Relaxed crystal structures

Ca2Ni2O5 (Pbam), relaxed in r2SCAN:
{"group": "Pbam", "cell": {"a": 5.273, "b": 10.161, "c": 3.69}, "sites": [["Ca", "4g", 0.1986, 0.1276, 0], ["Ni", "4h", 0.2323, 0.3721, 0.5], ["O", "2b", 0, 0, 0.5], ["O", "4g", 0.2025, 0.3982, 0], ["O", "4h", 0.0737, 0.7145, 0.5]]}

NiAl2O4 (Fd-3m), relaxed in r2SCAN:
{"group": "Fd-3m", "origin": 2, "cell": {"a": 8.083}, "sites": [["Ni", "8a", 0.125, 0.125, 0.125], ["Al", "16d", 0.5, 0.5, 0.5], ["O", "32e", 0.2642, 0.2642, 0.2642]]}

Ni3Ta7O20 (Cmmm), relaxed in r2SCAN:
{"group": "Cmmm", "cell": {"a": 6.668, "b": 6.71, "c": 15.202}, "sites": [["Ni", "2a", 0, 0, 0], ["Ta", "4k", 0, 0, 0.1961], ["Ta", "4k", 0, 0, 0.3934], ["Ta", "4l", 0, 0.5, 0.1005], ["Ni", "4l", 0, 0.5, 0.2996], ["Ta", "2c", 0.5, 0, 0.5], ["O", "4g", 0.3087, 0, 0], ["O", "8o", 0.2966, 0, 0.1956], ["O", "8o", 0.2966, 0, 0.4058], ["O", "8n", 0, 0.2035, 0.1041], ["O", "8n", 0, 0.1934, 0.2999], ["O", "4j", 0, 0.1995, 0.5]]}

Ni3Nb7O20 (Cmmm), relaxed in r2SCAN:
{"group": "Cmmm", "cell": {"a": 6.669, "b": 6.707, "c": 15.187}, "sites": [["Ni", "2a", 0, 0, 0], ["Nb", "4k", 0, 0, 0.1956], ["Nb", "4k", 0, 0, 0.3935], ["Nb", "4l", 0, 0.5, 0.101], ["Ni", "4l", 0, 0.5, 0.3], ["Nb", "2c", 0.5, 0, 0.5], ["O", "4g", 0.3086, 0, 0], ["O", "8o", 0.2979, 0, 0.1963], ["O", "8o", 0.2978, 0, 0.405], ["O", "8n", 0, 0.2019, 0.1032], ["O", "8n", 0, 0.1943, 0.3001], ["O", "4j", 0, 0.1991, 0.5]]}

Ni3Ta7O20 (Cmmm), relaxed in r2SCAN:
{"group": "Cmmm", "cell": {"a": 6.69, "b": 6.613, "c": 15.366}, "sites": [["Ni", "2a", 0, 0, 0], ["Ta", "4k", 0, 0, 0.2007], ["Ni", "4k", 0, 0, 0.4061], ["Ta", "4l", 0, 0.5, 0.0933], ["Ta", "4l", 0, 0.5, 0.3044], ["Ta", "2c", 0.5, 0, 0.5], ["O", "4g", 0.2968, 0, 0], ["O", "8o", 0.3008, 0, 0.2], ["O", "8o", 0.3083, 0, 0.3967], ["O", "8n", 0, 0.2029, 0.1051], ["O", "8n", 0, 0.2019, 0.2931], ["O", "4j", 0, 0.2085, 0.5]]}

Ni5Nb3O12 (R3), relaxed in r2SCAN:
{"group": "R3", "cell": {"a": 5.092, "c": 28.24}, "sites": [["Nb", "3a", 0, 0, 0.074], ["Ni", "3a", 0, 0, 0.1785], ["Ni", "3a", 0, 0, 0.3284], ["Ni", "3a", 0, 0, 0.4268], ["Nb", "3a", 0, 0, 0.5842], ["Ni", "3a", 0, 0, 0.6784], ["Nb", "3a", 0, 0, 0.8291], ["Ni", "3a", 0, 0, 0.9311], ["O", "9b", 0.7017, 0.0179, 0.1279], ["O", "9b", 0.3214, 0.0112, 0.3787], ["O", "9b", 0.7001, 0.0095, 0.6272], ["O", "9b", 0.3182, 0.0167, 0.8774]]}

Ni5Nb3O12 (R3), relaxed in r2SCAN+U:
{"group": "R3", "cell": {"a": 5.12, "c": 28.248}, "sites": [["Nb", "3a", 0, 0, 0.074], ["Ni", "3a", 0, 0, 0.1787], ["Ni", "3a", 0, 0, 0.3278], ["Ni", "3a", 0, 0, 0.4274], ["Nb", "3a", 0, 0, 0.583], ["Ni", "3a", 0, 0, 0.6782], ["Nb", "3a", 0, 0, 0.8285], ["Ni", "3a", 0, 0, 0.9309], ["O", "9b", 0.7029, 0.0152, 0.1274], ["O", "9b", 0.3214, 0.0126, 0.379], ["O", "9b", 0.7023, 0.0074, 0.6271], ["O", "9b", 0.3191, 0.0193, 0.8775]]}

Ni3Ta7O20 (P-1), relaxed in r2SCAN:
{"group": "P-1", "cell": {"a": 5.038, "b": 5.684, "c": 23.495, "alpha": 89.76, "beta": 89.53, "gamma": 89.33}, "sites": [["Ni", "2i", 0.2361, 0.3451, 0.2986], ["Ni", "2i", 0.2504, 0.8494, 0.0001], ["Ni", "2i", 0.259, 0.3567, 0.7017], ["Ta", "2i", 0.223, 0.3565, 0.4991], ["Ta", "2i", 0.2357, 0.8215, 0.3938], ["Ta", "2i", 0.2453, 0.8193, 0.2034], ["Ta", "2i", 0.2492, 0.3213, 0.0951], ["Ta", "2i", 0.2522, 0.3244, 0.9057], ["Ta", "2i", 0.2569, 0.8268, 0.796], ["Ta", "2i", 0.2796, 0.8356, 0.6083], ["O", "2i", 0.0612, 0.0968, 0.3544], ["O", "2i", 0.0725, 0.1219, 0.1528], ["O", "2i", 0.073, 0.6221, 0.1455], ["O", "2i", 0.0773, 0.6107, 0.3466], ["O", "2i", 0.0789, 0.6084, 0.9436], ["O", "2i", 0.086, 0.1121, 0.758], ["O", "2i", 0.0894, 0.1352, 0.5542], ["O", "2i", 0.0907, 0.1162, 0.9534], ["O", "2i", 0.098, 0.6205, 0.7483], ["O", "2i", 0.105, 0.6426, 0.5508], ["O", "2i", 0.4022, 0.6092, 0.2516], ["O", "2i", 0.4035, 0.1225, 0.4427], ["O", "2i", 0.4069, 0.6206, 0.4546], ["O", "2i", 0.4104, 0.113, 0.0468], ["O", "2i", 0.4129, 0.1022, 0.2421], ["O", "2i", 0.42, 0.6056, 0.0564], ["O", "2i", 0.4271, 0.1264, 0.8472], ["O", "2i", 0.4271, 0.6264, 0.8544], ["O", "2i", 0.4278, 0.6192, 0.6559], ["O", "2i", 0.4327, 0.1221, 0.6452]]}

Ni3Ta7O20 (Cmm2), relaxed in r2SCAN:
{"group": "Cmm2", "cell": {"a": 6.68, "b": 6.664, "c": 15.359}, "sites": [["Ni", "2a", 0, 0, 0.006], ["Ni", "2a", 0, 0, 0.192], ["Ta", "2a", 0, 0, 0.3929], ["Ta", "2a", 0, 0, 0.5897], ["Ta", "2a", 0, 0, 0.8028], ["Ta", "2b", 0, 0.5, 0.106], ["Ta", "2b", 0, 0.5, 0.3012], ["Ni", "2b", 0, 0.5, 0.4971], ["Ta", "2b", 0, 0.5, 0.6937], ["Ta", "2b", 0, 0.5, 0.908], ["O", "4d", 0.3049, 0, 0.9946], ["O", "4d", 0.308, 0, 0.2028], ["O", "4d", 0.2964, 0, 0.3957], ["O", "4d", 0.2954, 0, 0.6053], ["O", "4d", 0.3019, 0, 0.7952], ["O", "4e", 0, 0.2107, 0.0967], ["O", "4e", 0, 0.2025, 0.3038], ["O", "4e", 0, 0.1945, 0.4985], ["O", "4e", 0, 0.1972, 0.6992], ["O", "4e", 0, 0.2049, 0.8891]]}

Ni3Ta7O20 (P2/c), relaxed in r2SCAN:
{"group": "P2/c", "cell": {"a": 23.483, "b": 5.724, "c": 5.074, "beta": 89.68}, "sites": [["Ni", "2e", 0, 0.1468, 0.25], ["Ta", "4g", 0.0937, 0.3283, 0.7549], ["Ta", "4g", 0.2008, 0.1684, 0.2493], ["Ta", "4g", 0.3096, 0.3229, 0.7383], ["Ni", "4g", 0.4106, 0.1442, 0.2538], ["Ta", "2f", 0.5, 0.3339, 0.75], ["O", "4g", 0.057, 0.391, 0.4224], ["O", "4g", 0.0471, 0.117, 0.9125], ["O", "4g", 0.1539, 0.1228, 0.587], ["O", "4g", 0.1467, 0.3729, 0.0774], ["O", "4g", 0.244, 0.1238, 0.9095], ["O", "4g", 0.2515, 0.3662, 0.4255], ["O", "4g", 0.3408, 0.3961, 0.0739], ["O", "4g", 0.3525, 0.1063, 0.5866], ["O", "4g", 0.4549, 0.3889, 0.4272], ["O", "4g", 0.4473, 0.1257, 0.9111]]}
